Relaxed point defects in Al3AgAu2O6 (Cmcm)

Each is one defect in a periodic cell, named by the atoms that it adds and removes. Nearby atoms may have rearranged, and its site needn't be the most stable one. Unless it was free, the lattice is the bulk crystal's, which may come from another functional.

One O vacancy (Ag8Al24Au16O47, charge +2), loosely relaxed in r2SCAN:
95
Lattice="8.6794 -5.0141 0 8.6794 5.0141 0 0 0 12.236" pbc="T T T"
Al 2.893 0.002 0.032
Al 5.725 0.023 0.004
Al 11.633 0.023 0.005
Al 14.464 0.002 0.032
Al 4.384 2.523 0
Al 12.974 2.523 0
Al 8.679 -0.029 0.051
O 4.316 -0.85 0.919
O 13.042 -0.85 0.917
O 8.679 1.625 0.918
O 5.821 -3.31 0.975
O 11.536 -3.31 0.976
O 7.178 -0.844 0.971
O 10.181 -0.843 0.969
O 5.799 1.679 0.975
O 11.559 1.681 0.975
O 7.261 4.181 0.96
O 10.096 4.182 0.96
Ag 8.678 -3.33 2.968
Au 5.824 -3.322 3.067
Au 11.534 -3.322 3.067
Au 1.436 -0.817 3.062
Ag 4.328 -0.828 3.074
Au 7.221 -0.837 3.067
Au 10.139 -0.835 3.067
Ag 13.029 -0.828 3.075
Au 15.918 -0.821 3.063
Au 5.788 1.681 3.072
Ag 8.679 1.669 3.075
Au 11.569 1.684 3.072
O 5.81 -3.336 5.141
O 11.547 -3.336 5.141
O 1.465 -0.821 5.143
O 7.22 -0.824 5.143
O 10.139 -0.824 5.144
O 15.892 -0.822 5.144
O 5.799 1.682 5.143
O 11.559 1.683 5.143
O 8.679 -3.366 5.225
O 4.339 -0.856 5.208
O 13.019 -0.856 5.21
O 8.679 1.651 5.213
Al 8.679 -5.003 6.117
Al 4.341 -2.507 6.114
Al 7.269 -2.509 6.119
Al 10.089 -2.509 6.119
Al 2.913 0 6.122
Al 5.766 0.002 6.113
Al 8.679 0.001 6.124
Al 11.592 0.002 6.114
Al 14.444 0 6.123
Al 4.338 2.507 6.114
Al 7.254 2.51 6.114
Al 10.104 2.51 6.114
O 8.679 -1.64 7.03
O 4.338 0.858 7.018
O 13.019 0.858 7.019
O 8.679 3.371 7.004
O 5.806 -1.683 7.072
O 11.552 -1.683 7.073
O 1.469 0.825 7.103
O 7.212 0.83 7.087
O 10.146 0.831 7.087
O 15.888 0.825 7.103
O 5.801 3.333 7.088
O 11.557 3.335 7.088
Au 5.775 -1.673 9.132
Au 11.581 -1.675 9.132
Ag 8.679 3.32 9.122
Au 7.243 -4.171 9.204
Au 10.115 -4.17 9.204
Ag 8.679 -1.666 9.219
Ag 4.327 0.839 9.171
Au 7.215 0.814 9.174
Au 10.142 0.817 9.174
Ag 13.031 0.84 9.171
Au 5.811 3.341 9.172
Au 11.547 3.34 9.172
O 5.718 -1.639 11.226
O 11.64 -1.639 11.225
O 7.215 0.774 11.277
O 10.144 0.774 11.277
O 4.3 0.875 11.343
O 13.058 0.875 11.343
O 8.679 3.246 11.273
O 5.84 3.345 11.275
O 11.518 3.347 11.275
O 7.313 -4.136 11.401
O 10.045 -4.136 11.4
O 8.679 -1.807 11.52
Al 7.074 -2.417 12.132
Al 10.285 -2.417 12.131
Al 8.678 4.82 12.104
Al 7.252 2.451 12.233
Al 10.106 2.451 12.233

One O vacancy (Ag8Al24Au16O47, charge +1, atomic moments summing to 0.6 μB), loosely relaxed in r2SCAN:
95
Lattice="8.6794 -5.0141 0 8.6794 5.0141 0 0 0 12.236" pbc="T T T"
Al 2.901 0.002 0.029
Al 5.737 0.015 0.001
Al 8.679 -0.021 0.04
Al 11.621 0.015 0.001
Al 14.457 0.002 0.029
Al 4.369 2.518 -0.001
Al 12.988 2.518 -0.001
O 4.324 -0.851 0.91
O 13.034 -0.852 0.909
O 8.679 1.631 0.911
O 5.794 -3.318 0.978
O 11.563 -3.318 0.978
O 7.183 -0.826 0.972
O 10.175 -0.825 0.971
O 5.8 1.679 0.967
O 11.558 1.68 0.967
O 7.234 4.167 0.968
O 10.123 4.167 0.969
Ag 8.679 -3.338 2.759
Au 5.813 -3.325 3.074
Au 11.545 -3.327 3.074
Au 1.447 -0.82 3.068
Ag 4.334 -0.831 3.07
Au 7.221 -0.837 3.069
Au 10.137 -0.835 3.069
Ag 13.023 -0.83 3.07
Au 15.91 -0.823 3.067
Au 5.794 1.68 3.067
Ag 8.679 1.67 3.073
Au 11.565 1.681 3.068
O 5.801 -3.336 5.15
O 1.468 -0.827 5.148
O 7.217 -0.823 5.148
O 10.141 -0.823 5.148
O 15.89 -0.827 5.149
O 8.679 -3.365 5.172
O 11.557 -3.336 5.15
O 4.339 -0.855 5.217
O 13.019 -0.856 5.218
O 8.679 1.649 5.219
O 5.8 1.682 5.151
O 11.558 1.682 5.151
Al 8.679 -4.997 6.097
Al 4.342 -2.507 6.119
Al 7.272 -2.516 6.097
Al 10.086 -2.516 6.097
Al 13.016 -2.507 6.119
Al 2.912 0.002 6.125
Al 5.766 -0.001 6.118
Al 8.679 -0.003 6.123
Al 11.592 -0.001 6.118
Al 14.446 0.002 6.125
Al 7.255 2.51 6.118
Al 10.103 2.51 6.118
O 8.679 -1.652 7.019
O 4.34 0.857 7.026
O 13.017 0.857 7.026
O 8.679 3.373 7.01
O 5.809 -1.684 7.079
O 11.549 -1.684 7.079
O 1.462 0.828 7.09
O 7.215 0.829 7.09
O 10.143 0.829 7.09
O 15.895 0.828 7.089
O 5.801 3.334 7.093
O 11.557 3.335 7.093
Au 5.79 -1.676 9.149
Au 11.567 -1.679 9.15
Ag 8.679 3.332 9.144
Au 7.241 -4.176 9.203
Au 10.118 -4.174 9.203
Ag 8.679 -1.672 9.212
Ag 4.328 0.837 9.174
Au 7.218 0.82 9.175
Au 10.14 0.822 9.175
Ag 13.03 0.837 9.174
Au 5.807 3.341 9.175
Au 11.551 3.342 9.175
O 5.756 -1.659 11.244
O 11.602 -1.659 11.244
O 7.217 0.792 11.271
O 10.141 0.792 11.271
O 4.313 0.867 11.334
O 13.044 0.867 11.334
O 5.826 3.342 11.269
O 8.679 3.297 11.301
O 11.532 3.343 11.269
O 7.295 -4.145 11.387
O 10.062 -4.145 11.387
O 8.679 -1.769 11.478
Al 7.128 -2.446 12.197
Al 10.23 -2.446 12.197
Al 7.253 2.47 12.234
Al 10.105 2.47 12.234
Al 8.679 4.883 12.186

One Ag vacancy (Ag7Al24Au16O48, charge -1), loosely relaxed in r2SCAN:
95
Lattice="8.6794 -5.0141 0 8.6794 5.0141 0 0 0 12.236" pbc="T T T"
Al 8.678 -4.988 0.033
Al 7.282 -2.526 0.036
Al 10.075 -2.526 0.035
Al 2.913 -0.002 -0.001
Al 5.769 -0.008 0
Al 8.679 -0.004 -0.001
Al 11.589 -0.007 0
Al 14.444 -0.002 -0.001
Al 4.333 2.501 0
Al 7.254 2.512 0.001
Al 10.102 2.512 0.001
Al 13.025 2.501 0.001
O 8.679 -3.368 0.904
O 4.34 -0.861 0.896
O 13.017 -0.861 0.896
O 8.678 1.65 0.895
O 5.802 -3.34 0.97
O 11.555 -3.34 0.97
O 1.467 -0.828 0.97
O 7.219 -0.828 0.969
O 10.139 -0.827 0.969
O 15.889 -0.828 0.97
O 5.802 1.677 0.962
O 11.555 1.678 0.962
Au 5.852 -3.333 3.057
Au 11.502 -3.34 3.056
Au 7.248 -0.868 3.056
Au 10.108 -0.868 3.057
Au 1.434 -0.777 3.056
Ag 4.34 -0.832 3.056
Ag 13.016 -0.832 3.057
Au 15.923 -0.778 3.057
Au 5.795 1.677 3.056
Ag 8.677 1.679 3.057
Au 11.563 1.681 3.056
O 5.8 -3.338 5.143
O 11.553 -3.338 5.142
O 1.465 -0.826 5.143
O 7.216 -0.826 5.143
O 10.137 -0.826 5.143
O 15.888 -0.826 5.143
O 8.676 -3.365 5.208
O 4.339 -0.859 5.217
O 13.015 -0.859 5.218
O 5.8 1.68 5.151
O 8.677 1.651 5.218
O 11.553 1.679 5.15
Al 8.677 -4.986 6.079
Al 7.28 -2.524 6.077
Al 10.073 -2.524 6.077
Al 13.01 -2.51 6.113
Al 2.911 0 6.113
Al 5.766 -0.006 6.113
Al 8.676 -0.002 6.113
Al 11.586 -0.006 6.113
Al 14.443 0 6.114
Al 7.253 2.513 6.111
Al 10.101 2.514 6.111
Al 13.022 2.504 6.112
O 8.676 -1.638 7.024
O 4.34 0.854 7.018
O 13.013 0.854 7.017
O 8.677 3.377 7.011
O 5.808 -1.687 7.078
O 11.545 -1.687 7.079
O 1.473 0.818 7.088
O 7.213 0.829 7.083
O 10.14 0.829 7.083
O 15.88 0.818 7.089
O 5.797 3.33 7.083
O 11.556 3.33 7.083
Au 5.8 -1.685 9.175
Ag 8.677 -1.682 9.175
Au 11.556 -1.687 9.175
Au 1.459 0.822 9.174
Ag 4.34 0.826 9.174
Au 7.222 0.825 9.174
Au 10.134 0.826 9.175
Ag 13.015 0.827 9.174
Au 15.895 0.819 9.174
Au 5.793 3.331 9.174
Ag 8.678 3.343 9.174
Au 11.561 3.327 9.174
O 5.81 -1.688 11.271
O 11.547 -1.688 11.271
O 8.678 -1.64 11.325
O 1.475 0.817 11.26
O 7.215 0.828 11.266
O 10.142 0.828 11.266
O 15.882 0.817 11.26
O 4.341 0.851 11.33
O 13.015 0.852 11.33
O 5.799 3.328 11.266
O 11.558 3.329 11.266
O 8.678 3.374 11.337

One Al vacancy (Ag8Al23Au16O48, charge -3), loosely relaxed in r2SCAN:
95
Lattice="8.6794 -5.0141 0 8.6794 5.0141 0 0 0 12.236" pbc="T T T"
Al 7.263 -2.508 0.001
Al 5.696 -0.001 0
Al 8.69 -0.001 0
Al 11.603 -0.001 0
Al 14.453 -0.001 0
Al 4.31 2.446 0.01
Al 10.139 2.566 0.007
O 8.674 -3.361 0.921
O 13.037 -0.847 0.894
O 8.681 1.638 0.894
O 5.83 -3.363 0.965
O 11.557 -3.127 1.031
O 4.539 -0.968 0.984
O 7.256 -0.828 0.964
O 10.139 -0.799 0.965
O 15.878 -0.832 0.962
O 5.827 1.687 0.993
O 11.562 1.664 0.984
O 9.954 4.08 1.051
Au 5.797 -3.325 3.037
Au 11.554 -3.309 3.033
Ag 4.306 -0.812 3.024
Au 7.222 -0.826 3.039
Au 10.135 -0.814 3.041
Ag 13.016 -0.832 3.038
Au 15.89 -0.829 3.042
Ag 8.679 1.68 3.038
Au 10.111 4.182 3.048
Ag 8.684 -3.341 3.05
Au 5.799 1.679 3.058
Au 11.562 1.684 3.052
O 5.796 -3.331 5.15
O 8.675 -3.363 5.217
O 11.556 -3.341 5.152
O 13.017 -0.858 5.219
O 1.463 -0.824 5.156
O 4.333 -0.85 5.203
O 7.213 -0.824 5.152
O 10.14 -0.827 5.154
O 15.891 -0.828 5.158
O 5.797 1.678 5.164
O 8.677 1.652 5.22
O 11.554 1.681 5.157
Al 4.334 -2.502 6.114
Al 7.249 -2.507 6.115
Al 10.106 -2.512 6.117
Al 0 0 6.118
Al 2.908 0 6.118
Al 5.76 0 6.118
Al 8.677 0 6.118
Al 11.59 -0.001 6.118
Al 14.443 0 6.118
Al 4.333 2.502 6.122
Al 7.249 2.506 6.122
Al 10.106 2.512 6.12
O 8.676 -1.653 7.016
O 4.333 0.849 7.034
O 13.016 0.857 7.018
O 8.676 3.363 7.02
O 5.797 -1.678 7.072
O 11.554 -1.682 7.08
O 1.463 0.824 7.08
O 7.213 0.824 7.085
O 10.14 0.826 7.082
O 15.891 0.827 7.078
O 5.796 3.33 7.087
O 11.556 3.341 7.083
Au 10.109 -4.181 9.188
Au 5.8 -1.681 9.178
Ag 8.678 -1.681 9.199
Au 11.561 -1.685 9.185
Ag 4.305 0.811 9.213
Au 7.221 0.826 9.198
Au 10.136 0.817 9.195
Ag 13.016 0.83 9.198
Au 15.893 0.825 9.195
Au 5.797 3.326 9.199
Ag 8.684 3.341 9.185
Au 11.551 3.307 9.203
O 9.955 -4.083 11.182
O 5.827 -1.69 11.243
O 11.557 3.126 11.204
O 11.562 -1.665 11.252
O 8.681 -1.64 11.342
O 7.256 0.825 11.272
O 10.139 0.798 11.271
O 13.036 0.844 11.341
O 15.878 0.83 11.272
O 4.538 0.965 11.252
O 5.829 3.361 11.271
O 8.673 3.357 11.313
Al 10.139 -2.57 12.225
Al 4.31 -2.448 12.225
Al 0.077 -0.001 12.234
Al 7.263 2.506 12.234

One Au vacancy (Ag8Al24Au15O48, charge -1), loosely relaxed in r2SCAN:
95
Lattice="8.6794 -5.0141 0 8.6794 5.0141 0 0 0 12.236" pbc="T T T"
Al 4.337 -2.501 0.002
Al 7.262 -2.515 0.005
Al 10.14 -2.532 0.027
Al 2.915 0.046 0.029
Al 8.686 -0.009 0.005
Al 14.436 -0.01 0.002
Al 4.295 2.48 0.028
Al 7.244 2.5 0.004
Al 10.104 2.513 0.004
Al 8.677 5.009 0
O 8.679 -3.374 0.915
O 11.551 -3.335 0.905
O 4.344 -0.854 0.907
O 13.014 -0.858 0.907
O 8.677 1.647 0.907
O 5.802 -3.337 0.968
O 1.46 -0.825 0.975
O 7.219 -0.833 0.968
O 10.149 -0.828 0.977
O 15.89 -0.833 0.969
O 5.794 1.67 0.979
O 11.555 1.683 0.965
Au 5.8 -3.337 3.057
Ag 8.787 -3.342 3.058
Au 10.176 -0.876 3.058
Ag 12.982 -0.914 3.059
Au 1.489 -0.773 3.056
Ag 4.309 -0.765 3.057
Au 7.225 -0.835 3.057
Au 15.903 -0.829 3.057
Au 5.74 1.675 3.059
Ag 8.666 1.671 3.058
Au 11.564 1.679 3.057
O 5.802 -3.334 5.147
O 1.461 -0.823 5.139
O 7.219 -0.83 5.147
O 10.149 -0.827 5.139
O 15.891 -0.83 5.147
O 5.796 1.673 5.137
O 11.556 1.685 5.149
O 8.679 -3.372 5.201
O 11.552 -3.333 5.21
O 4.344 -0.852 5.208
O 13.016 -0.855 5.209
O 8.678 1.649 5.209
Al 4.337 -2.498 6.114
Al 7.263 -2.512 6.11
Al 10.141 -2.53 6.086
Al 12.975 -2.531 6.087
Al 2.915 0.049 6.086
Al 5.765 -0.002 6.118
Al 8.687 -0.007 6.11
Al 11.595 0.001 6.117
Al 14.438 -0.007 6.113
Al 7.245 2.502 6.111
Al 10.106 2.515 6.111
Al 8.679 5.012 6.116
O 8.693 -1.66 7.006
O 4.369 0.841 7.044
O 13.02 0.863 7.016
O 8.673 3.358 7.013
O 5.809 -1.685 7.082
O 11.555 -1.646 7.105
O 1.431 0.808 7.105
O 7.223 0.822 7.079
O 10.14 0.832 7.079
O 15.891 0.823 7.079
O 5.794 3.325 7.076
O 11.555 3.345 7.078
Au 5.799 -1.684 9.175
Ag 8.684 -1.682 9.175
Au 11.559 -1.668 9.175
Au 1.444 0.82 9.175
Ag 4.335 0.833 9.175
Au 7.222 0.821 9.175
Au 10.133 0.833 9.176
Ag 13.016 0.834 9.175
Au 15.892 0.824 9.175
Au 5.791 3.328 9.175
Ag 8.674 3.335 9.175
Au 11.564 3.338 9.176
O 11.555 -1.648 11.246
O 1.43 0.807 11.247
O 5.809 -1.687 11.269
O 8.692 -1.662 11.345
O 4.369 0.838 11.306
O 7.222 0.82 11.272
O 10.139 0.831 11.272
O 15.889 0.821 11.272
O 13.019 0.86 11.335
O 5.793 3.323 11.275
O 11.555 3.344 11.274
O 8.672 3.356 11.338
Al 5.765 -0.005 12.233
Al 11.594 -0.001 12.234

One interstitial O atom (Ag8Al24Au16O49, charge -2), loosely relaxed in r2SCAN:
97
Lattice="8.6794 -5.0141 0 8.6794 5.0141 0 0 0 12.236" pbc="T T T"
Al 7.327 -2.501 0.536
O 8.863 -3.506 0.812
O 13.016 -0.871 0.847
O 4.34 -0.865 0.875
O 7.193 -0.632 0.914
O 14.363 1.604 0.877
O 2.925 1.658 0.929
O 5.797 1.713 0.921
O 8.694 1.665 0.864
O 11.547 1.656 0.92
O 10.184 4.138 0.918
O 7.228 4.169 0.944
O 10.16 -0.84 0.964
O 7.385 -2.54 2.383
Ag 4.396 -0.866 3.036
Ag 12.971 -0.861 3.03
Au 15.909 -0.773 3.037
Au 11.51 1.643 3.033
Au 3.007 1.654 3.03
Ag 8.696 1.737 3.039
Au 5.814 1.759 3.034
Au 10.213 4.108 3.018
Ag 9.043 -3.542 3.136
Au 10.103 -0.856 3.057
Au 7.207 -0.553 3.121
Au 14.267 1.572 3.1
O 11.549 -3.324 5.141
O 1.455 -0.821 5.135
O 15.878 -0.796 5.149
O 5.761 -3.327 5.233
O 4.332 -0.848 5.218
O 7.194 -0.785 5.244
O 10.106 -0.825 5.166
O 12.989 -0.843 5.228
O 5.78 1.714 5.163
O 8.66 1.668 5.232
O 11.521 1.683 5.158
O 8.651 -3.34 5.301
Al 8.655 -4.991 6.124
Al 10.073 -2.493 6.14
Al 13 -2.491 6.107
Al 2.903 0.008 6.093
Al 5.749 0.02 6.133
Al 8.65 0.016 6.146
Al 11.562 0.007 6.109
Al 14.415 0.021 6.129
Al 7.234 2.533 6.104
Al 10.085 2.519 6.104
Al 12.998 2.514 6.128
Al 7.228 -2.486 6.154
O 4.319 0.872 7.011
O 12.965 0.857 7.036
O 8.665 3.389 7.008
O 5.769 -1.661 7.123
O 11.532 -1.679 7.08
O 14.462 -1.658 7.078
O 8.666 -1.625 7.084
O 1.471 0.822 7.071
O 10.118 0.839 7.086
O 15.867 0.829 7.123
O 7.192 0.877 7.1
O 11.534 3.343 7.069
Au 1.479 0.819 9.138
Au 5.795 -1.675 9.208
Au 11.542 -1.692 9.163
Ag 4.343 0.828 9.158
Au 7.218 0.847 9.161
Au 10.12 0.811 9.169
Ag 13.002 0.828 9.151
Au 15.896 0.834 9.209
Au 5.784 3.337 9.159
Ag 8.676 3.342 9.153
Au 11.558 3.314 9.153
Ag 8.64 -1.694 9.262
O 11.549 -1.701 11.242
O 5.754 -1.647 11.249
O 1.534 0.776 11.186
O 10.134 0.801 11.246
O 7.222 0.871 11.208
O 5.801 3.325 11.231
O 11.562 3.305 11.23
O 15.907 0.737 11.253
O 12.975 0.819 11.253
O 4.35 0.856 11.295
O 8.698 3.338 11.292
O 8.67 -1.663 11.409
Al 10.123 -2.539 12.192
Al 2.938 -0.024 12.206
Al 5.768 0.002 12.178
Al 8.668 0.005 12.213
Al 11.59 -0.018 12.217
Al 14.442 -0.002 12.175
Al 4.351 2.5 12.208
Al 7.26 2.509 12.216
Al 10.118 2.484 12.208
Al 13.034 2.489 12.17
Al 8.701 4.982 12.159

One interstitial O atom (Ag8Al24Au16O49, charge -1, atomic moments summing to 0.9 μB), loosely relaxed in r2SCAN:
97
Lattice="8.6794 -5.0141 0 8.6794 5.0141 0 0 0 12.236" pbc="T T T"
Al 7.318 -2.472 0.454
O 8.827 -3.499 0.845
O 1.5 -0.866 0.927
O 4.339 -0.854 0.888
O 13.014 -0.862 0.866
O 7.179 -0.6 0.932
O 14.394 1.618 0.922
O 2.912 1.667 0.947
O 5.79 1.724 0.941
O 8.69 1.674 0.878
O 11.551 1.667 0.936
O 10.152 -0.829 0.979
O 7.224 4.174 0.955
O 7.448 -2.405 2.404
Ag 4.365 -0.87 3.042
Ag 12.97 -0.848 3.036
Au 15.913 -0.795 3.04
Au 11.552 1.642 3.041
Au 2.98 1.664 3.04
Ag 8.715 1.735 3.041
Au 5.788 1.761 3.039
Au 10.205 4.107 3.024
Ag 9.01 -3.571 3.117
Au 10.107 -0.856 3.061
Au 7.164 -0.515 3.062
Au 14.304 1.573 3.094
O 11.55 -3.335 5.135
O 1.46 -0.834 5.134
O 15.88 -0.812 5.14
O 5.785 1.699 5.137
O 4.334 -0.863 5.208
O 12.994 -0.858 5.218
O 7.192 -0.8 5.181
O 10.111 -0.836 5.153
O 8.661 1.653 5.208
O 11.53 1.672 5.151
O 14.446 1.672 5.205
O 8.658 -3.36 5.273
Al 7.232 -2.505 6.136
Al 10.075 -2.506 6.133
Al 13.001 -2.503 6.108
Al 2.905 -0.004 6.098
Al 5.751 0 6.123
Al 8.654 0 6.128
Al 11.568 -0.004 6.11
Al 14.42 0.006 6.127
Al 17.34 0.007 6.123
Al 7.239 2.519 6.101
Al 10.089 2.506 6.103
Al 13.003 2.5 6.128
O 12.976 0.845 7.033
O 4.328 0.859 7.003
O 8.668 3.369 7.002
O 5.781 -1.675 7.108
O 11.532 -1.689 7.078
O 8.658 -1.638 7.055
O 1.469 0.814 7.072
O 10.118 0.826 7.077
O 15.873 0.817 7.112
O 7.194 0.851 7.079
O 5.786 3.337 7.072
O 11.541 3.331 7.07
Au 1.469 0.811 9.146
Au 5.793 -1.682 9.212
Au 11.544 -1.688 9.167
Ag 4.341 0.826 9.155
Au 7.22 0.847 9.153
Au 10.115 0.813 9.166
Ag 13.006 0.825 9.161
Au 15.9 0.819 9.206
Au 5.779 3.336 9.159
Ag 8.676 3.34 9.152
Au 11.567 3.32 9.157
Ag 8.646 -1.695 9.256
O 1.516 0.796 11.206
O 7.217 0.875 11.215
O 5.796 3.333 11.24
O 11.569 3.316 11.237
O 5.782 -1.653 11.282
O 11.539 -1.69 11.253
O 10.134 0.811 11.252
O 12.987 0.835 11.278
O 15.903 0.761 11.264
O 4.341 0.867 11.303
O 8.694 3.345 11.297
O 8.648 -1.659 11.435
Al 4.356 -2.517 12.191
Al 10.114 -2.531 12.213
Al 13.02 -2.5 12.212
Al 2.93 -0.015 12.211
Al 5.753 0.021 12.177
Al 8.674 0.024 12.215
Al 11.589 -0.008 12.225
Al 14.444 0.005 12.188
Al 7.256 2.519 12.216
Al 10.119 2.497 12.211
Al 8.694 4.988 12.165

One interstitial Ag atom (Ag9Al24Au16O48, charge +1), loosely relaxed in r2SCAN:
97
Lattice="8.6794 -5.0141 0 8.6794 5.0141 0 0 0 12.236" pbc="T T T"
Al 14.442 -0.023 -0.001
O 8.708 -3.327 0.732
O 10.149 -0.82 0.809
O 4.351 -0.864 0.916
O 13.008 -0.867 0.902
O 7.228 -0.833 0.934
O 8.69 1.64 0.894
O 5.821 -3.345 0.972
O 11.551 -3.334 0.952
O 1.465 -0.825 0.963
O 5.795 1.651 0.971
O 11.577 1.695 0.964
O 7.196 4.14 0.97
Ag 8.265 -4.113 2.588
Au 10.402 -0.353 2.81
Au 11.545 -3.345 3.035
Au 7.165 -0.81 3.007
Au 5.718 1.572 3.05
Au 5.793 -3.34 3.074
Ag 13.024 -0.861 3.061
Ag 4.343 -0.818 3.051
Ag 8.655 1.645 3.054
Au 11.685 1.839 3.064
Au 7.035 3.853 3.118
Au 10.158 4.139 3.069
Ag 9.217 -2.255 3.755
O 7.211 -0.873 5.121
O 2.851 1.64 5.143
O 5.778 1.62 5.133
O 11.568 1.671 5.142
O 4.334 -0.901 5.186
O 13.006 -0.907 5.206
O 10.161 -0.802 5.205
O 8.67 1.618 5.2
O 14.471 1.627 5.151
O 7.179 4.101 5.186
O 10.13 4.142 5.15
O 8.63 -3.471 5.334
Al 2.91 -0.051 6.112
Al 14.422 -0.063 6.134
Al 5.757 -0.049 6.107
Al 8.686 -0.025 6.117
Al 11.587 -0.033 6.12
Al 7.239 2.448 6.135
Al 4.328 2.454 6.114
Al 10.102 2.468 6.119
Al 13.011 2.465 6.122
Al 7.222 -2.571 6.158
Al 10.112 -2.567 6.25
Al 8.657 4.933 6.15
O 8.658 -1.679 7.02
O 4.331 0.802 7.003
O 13.004 0.81 7.012
O 8.674 3.302 7.029
O 5.791 -1.722 7.072
O 11.564 -1.73 7.097
O 1.472 0.759 7.105
O 7.208 0.775 7.065
O 10.142 0.816 7.089
O 15.852 0.753 7.111
O 5.776 3.263 7.09
O 11.559 3.298 7.078
Ag 8.674 -1.699 9.143
Au 5.791 -1.711 9.166
Au 11.572 -1.714 9.164
Au 1.468 0.781 9.169
Ag 4.344 0.797 9.166
Au 7.216 0.794 9.161
Au 10.14 0.822 9.158
Ag 13.015 0.803 9.169
Au 15.881 0.775 9.177
Au 5.792 3.287 9.18
Ag 8.677 3.305 9.174
Au 11.568 3.308 9.174
O 11.592 -1.697 11.228
O 1.501 0.804 11.227
O 15.874 0.793 11.25
O 10.158 0.865 11.23
O 5.797 -1.689 11.258
O 8.668 -1.627 11.25
O 4.347 0.84 11.329
O 7.214 0.83 11.255
O 13.034 0.85 11.328
O 5.801 3.311 11.27
O 11.573 3.333 11.269
O 8.684 3.352 11.323
Al 10.125 -2.497 12.147
Al 0.017 -0.006 12.137
Al 7.256 -2.5 12.166
Al 2.928 -0.009 12.226
Al 5.769 -0.008 12.216
Al 8.685 0.009 12.169
Al 11.607 0.001 12.17
Al 4.346 2.492 12.223
Al 7.256 2.494 12.226
Al 10.117 2.51 12.226
Al 13.029 2.5 12.227

One interstitial Al atom (Ag8Al25Au16O48, charge +3), loosely relaxed in r2SCAN:
97
Lattice="8.6794 -5.0141 0 8.6794 5.0141 0 0 0 12.236" pbc="T T T"
Al 7.236 -2.484 0.025
Al 10.125 -2.485 0.024
Al 2.952 -0.008 0.02
Al 5.767 -0.008 0.021
Al 8.68 -0.009 0.019
Al 11.594 -0.009 0.02
Al 14.408 -0.008 0.021
Al 4.34 2.499 0.019
Al 7.236 2.469 0.016
Al 10.124 2.469 0.016
Al 13.02 2.499 0.02
O 4.345 -0.869 0.932
O 13.014 -0.87 0.931
O 8.68 1.676 0.914
O 5.83 -3.36 0.98
O 8.68 -3.356 0.962
O 11.53 -3.36 0.98
O 1.507 -0.868 1.046
O 15.853 -0.866 1.045
O 7.22 -0.828 0.991
O 10.139 -0.829 0.991
O 5.794 1.672 0.994
O 11.566 1.671 0.994
Al 8.68 4.997 1.452
Au 5.808 -3.338 3.076
Au 11.547 -3.339 3.077
Ag 4.389 -0.847 3.083
Au 7.21 -0.788 3.082
Au 10.144 -0.79 3.083
Ag 12.97 -0.849 3.083
Au 5.772 1.668 3.087
Ag 8.679 1.671 3.081
Au 11.59 1.668 3.087
Ag 8.679 -3.164 3.187
Au 1.555 -0.881 3.18
Au 15.803 -0.883 3.18
O 5.802 -3.331 5.16
O 11.556 -3.331 5.16
O 4.339 -0.854 5.228
O 13.02 -0.854 5.229
O 1.47 -0.827 5.202
O 7.214 -0.82 5.167
O 10.144 -0.82 5.167
O 15.889 -0.826 5.202
O 5.799 1.685 5.168
O 8.679 1.652 5.231
O 11.56 1.684 5.168
O 8.679 -3.365 5.266
Al 8.679 -5.012 6.139
Al 4.34 -2.504 6.138
Al 7.249 -2.488 6.134
Al 10.109 -2.489 6.134
Al 13.019 -2.504 6.138
Al 2.933 0.003 6.139
Al 5.764 0.004 6.139
Al 8.679 0.003 6.139
Al 11.594 0.003 6.14
Al 14.425 0.003 6.14
Al 7.249 2.495 6.144
Al 10.11 2.495 6.145
O 8.679 -1.646 7.048
O 4.339 0.86 7.049
O 13.02 0.861 7.05
O 8.679 3.371 7.013
O 5.798 -1.679 7.11
O 11.56 -1.679 7.11
O 1.469 0.832 7.075
O 7.215 0.825 7.111
O 10.143 0.825 7.112
O 15.889 0.832 7.076
O 5.802 3.336 7.118
O 11.557 3.336 7.118
Au 1.55 0.871 9.098
Au 15.806 0.871 9.098
Ag 8.68 3.157 9.089
Au 5.774 -1.672 9.191
Ag 8.68 -1.677 9.196
Au 11.584 -1.678 9.191
Ag 4.387 0.841 9.195
Au 7.218 0.785 9.194
Au 10.143 0.788 9.195
Ag 12.973 0.841 9.194
Au 5.808 3.334 9.199
Au 11.55 3.333 9.199
Al 8.681 -5.012 10.827
O 1.509 0.851 11.231
O 15.852 0.852 11.231
O 5.794 -1.687 11.283
O 11.565 -1.687 11.282
O 7.22 0.813 11.286
O 10.14 0.812 11.288
O 4.346 0.853 11.347
O 13.014 0.853 11.345
O 5.83 3.345 11.297
O 8.68 3.34 11.313
O 11.53 3.345 11.297
O 8.68 -1.692 11.363
